Relaxed surfaces of Tc2Si2GaAl (P4mm)

Miller indices refer to the conventional cell with roughly a = 3.2 Å, c = 8.0 Å. A slab's termination, or an adsorbate's site, needn't be the most stable one. Unless it was free, the lattice is the bulk crystal's, which may come from another functional.

A (001) slab (2 Al, 2 Ga, 4 Si and 4 Tc atoms), relaxed in r2SCAN with the first 4 atoms held:
12
Lattice="3.1569 0 0 0 3.1569 0 0 0 29.1413" pbc="T T F"
Tc 1.578 1.578 12.376
Ga 0 0 13.855
Al 1.578 1.578 15.286
Tc 0 0 16.734
Al 1.578 1.578 7.277
Tc 0 0 8.674
Si 1.578 1.578 9.863
Si 0 0 11.212
Si 1.578 1.578 17.912
Si 0 0 19.268
Tc 1.578 1.578 20.4
Ga 0 0 21.925

A (110) slab (5 Al, 5 Ga, 10 Si and 10 Tc atoms), relaxed in r2SCAN:
30
Lattice="4.4646 0 0 0 8.0663 0 0 0 23.3692" pbc="T T F"
Ga 0 5.258 7.065
Al 2.232 6.647 7.205
Tc 0 0.08 7.294
Si 2.232 1.24 7.277
Si 0 2.603 7.283
Tc 2.232 3.756 7.299
Ga 2.232 5.233 9.445
Al 0 6.668 9.414
Tc 2.232 0.052 9.473
Si 0 1.224 9.457
Si 2.232 2.603 9.457
Tc 0 3.759 9.472
Tc 0 0.041 11.685
Si 2.232 1.231 11.685
Si 0 2.596 11.685
Tc 2.232 3.771 11.685
Ga 0 5.261 11.685
Al 2.232 6.661 11.685
Tc 2.232 0.052 13.896
Si 0 1.224 13.912
Si 2.232 2.603 13.912
Tc 0 3.759 13.898
Ga 2.232 5.233 13.925
Al 0 6.668 13.955
Tc 0 0.08 16.075
Si 2.232 1.24 16.093
Si 0 2.603 16.086
Tc 2.232 3.756 16.07
Al 2.232 6.647 16.164
Ga 0 5.258 16.304

A (102) slab (5 Al, 5 Ga, 10 Si and 10 Tc atoms), relaxed in r2SCAN with the first 12 atoms held:
30
Lattice="3.1569 0 0 0 10.2436 0 0 0 26.4714" pbc="T T F"
Ga 0 2.182 10.936
Tc 1.578 0.044 11.267
Si 0 8.399 11.794
Si 1.578 6.347 12.192
Tc 0 4.449 12.71
Al 1.578 2.336 13.061
Ga 0 0.236 13.422
Tc 1.578 8.342 13.753
Si 0 6.453 14.28
Si 1.578 4.401 14.678
Tc 0 2.503 15.196
Al 1.578 0.39 15.547
Si 1.578 10.204 7.351
Tc 0 8.366 7.814
Al 1.578 6.246 8.12
Ga 0 3.933 8.289
Tc 1.578 1.959 8.824
Si 0 0.117 9.298
Si 1.578 8.313 9.712
Tc 0 6.405 10.242
Al 1.578 4.297 10.524
Ga 0 8.518 15.943
Tc 1.578 6.38 16.233
Si 0 4.491 16.754
Si 1.578 2.42 17.17
Tc 0 0.583 17.636
Al 1.578 8.812 18.11
Ga 0 6.551 18.453
Tc 1.578 4.409 18.654
Si 0 2.585 19.099

A (103) slab (6 Al, 6 Ga, 12 Si and 12 Tc atoms), relaxed in r2SCAN with the first 18 atoms held:
36
Lattice="3.1569 0 0 0 12.4404 0 0 0 26.7416" pbc="T T F"
Tc 1.578 11.275 11.196
Ga 0 0.995 11.298
Si 1.578 7.229 11.314
Si 0 9.319 11.334
Al 1.578 3.125 11.364
Tc 0 5.265 11.442
Tc 1.578 8.872 13.242
Ga 0 11.032 13.345
Al 1.578 0.722 13.411
Si 1.578 4.826 13.361
Si 0 6.916 13.381
Tc 0 2.862 13.489
Tc 1.578 6.468 15.289
Si 1.578 2.422 15.408
Si 0 4.513 15.428
Ga 0 8.629 15.392
Tc 0 0.458 15.536
Al 1.578 10.759 15.458
Al 1.578 7.983 7.341
Tc 0 10.06 7.445
Si 1.578 11.96 7.357
Ga 0 3.257 9.105
Tc 1.578 1.206 9.198
Al 1.578 5.523 9.317
Si 1.578 9.664 9.294
Si 0 11.755 9.28
Tc 0 7.676 9.427
Tc 1.578 4.032 17.294
Si 0 2.068 17.436
Ga 0 6.227 17.516
Tc 0 10.529 17.532
Si 1.578 12.407 17.455
Al 1.578 8.453 17.582
Tc 1.578 1.667 19.287
Ga 0 3.74 19.448
Si 0 12.222 19.37
